Relaxed structures: I41md NbP(001) on Fm-3m Pd(111)

3 cells of NbP(001) on 5 of Pd(111), with [1-10] along [1-21]; the film is strained by +1.2% and −2.6% in the plane and +0.7% along its normal. The learned potential PET-MAD placed the film on the substrate, for up to three pairs of terminations. DFT then relaxed up to 6 Å on each side of the interface, with the rest of the substrate held and the rest of the film rigid, and the same atoms of each slab alone.

The interface (15 Nb, 15 P and 30 Pd atoms), relaxed in r2SCAN+rVV10:
60
Lattice="0 4.7731 0 -6.8894 -2.3866 0 0 0 40.32" pbc="T T F"
Pd -5.509 -1.591 7.267
Pd -6.887 0.795 7.267
Pd -4.131 0.795 7.267
Pd -1.375 0.795 7.267
Pd -2.753 3.182 7.267
Pd -6.888 -0.799 9.522
Pd -4.133 -0.799 9.522
Pd -5.511 1.588 9.522
Pd -2.755 1.588 9.522
Pd -1.377 3.974 9.522
Pd -5.512 0 11.749
Pd -2.756 0 11.749
Pd 0 0 11.749
Pd -4.134 2.387 11.749
Pd -1.378 2.387 11.749
Pd -5.533 -1.6 13.969
Pd -4.154 0.782 13.978
Pd -1.399 0.78 13.974
Pd -2.773 3.167 13.989
Pd -0.023 3.174 13.976
Pd -4.173 -0.804 16.22
Pd -5.538 1.599 16.221
Pd -2.778 1.575 16.223
Pd -0.032 1.6 16.215
Pd -1.409 3.982 16.242
Pd -2.814 -0.068 18.511
Pd -5.577 0.035 18.502
Pd -0.01 0.053 18.504
Pd -4.142 2.334 18.502
Pd -1.398 2.388 18.52
Nb -4.795 -1.185 20.697
Nb -2.504 1.241 20.69
Nb -0.195 3.544 20.694
P -4.794 1.204 21.673
P -0.205 1.163 21.669
P -2.495 3.619 21.668
Nb -3.641 0.014 23.59
Nb -5.942 2.392 23.591
Nb -1.347 2.396 23.585
P -5.94 0.007 24.552
P -1.347 0.01 24.555
P -3.642 2.399 24.552
Nb -4.791 1.203 26.458
Nb -0.198 1.203 26.458
Nb -2.495 3.59 26.458
P -4.791 -1.182 27.418
P -2.494 1.205 27.418
P -0.198 3.591 27.418
Nb -5.939 0.011 29.309
Nb -1.346 0.011 29.309
Nb -3.642 2.398 29.309
P -3.643 0.011 30.289
P -5.939 2.398 30.289
P -1.346 2.398 30.289
Nb -4.789 -1.178 32.226
Nb -2.493 1.208 32.226
Nb -0.196 3.595 32.226
P -4.791 1.208 33.138
P -0.198 1.208 33.138
P -2.495 3.595 33.138

The strained slab of I41md NbP(001) alone (15 Nb and 15 P atoms), relaxed in r2SCAN+rVV10:
30
Lattice="0 4.7731 0 -6.8894 -2.3866 0 0 0 25.6" pbc="T T F"
Nb -4.779 -1.177 6.599
Nb -2.482 1.21 6.599
Nb -0.186 3.596 6.599
P -4.779 1.21 7.451
P -0.186 1.209 7.451
P -2.482 3.596 7.451
Nb -3.63 0.016 9.361
Nb -5.927 2.403 9.361
Nb -1.334 2.403 9.361
P -5.927 0.016 10.336
P -1.334 0.016 10.336
P -3.63 2.403 10.336
Nb -4.779 1.209 12.232
Nb -0.186 1.21 12.232
Nb -2.482 3.596 12.232
P -4.778 -1.176 13.192
P -2.482 1.211 13.192
P -0.185 3.597 13.192
Nb -5.926 0.018 15.083
Nb -1.333 0.018 15.083
Nb -3.629 2.404 15.083
P -3.63 0.018 16.063
P -5.926 2.404 16.063
P -1.333 2.404 16.063
Nb -4.776 -1.172 18
Nb -2.48 1.214 18
Nb -0.183 3.601 18
P -4.779 1.214 18.912
P -0.185 1.214 18.912
P -2.482 3.601 18.912
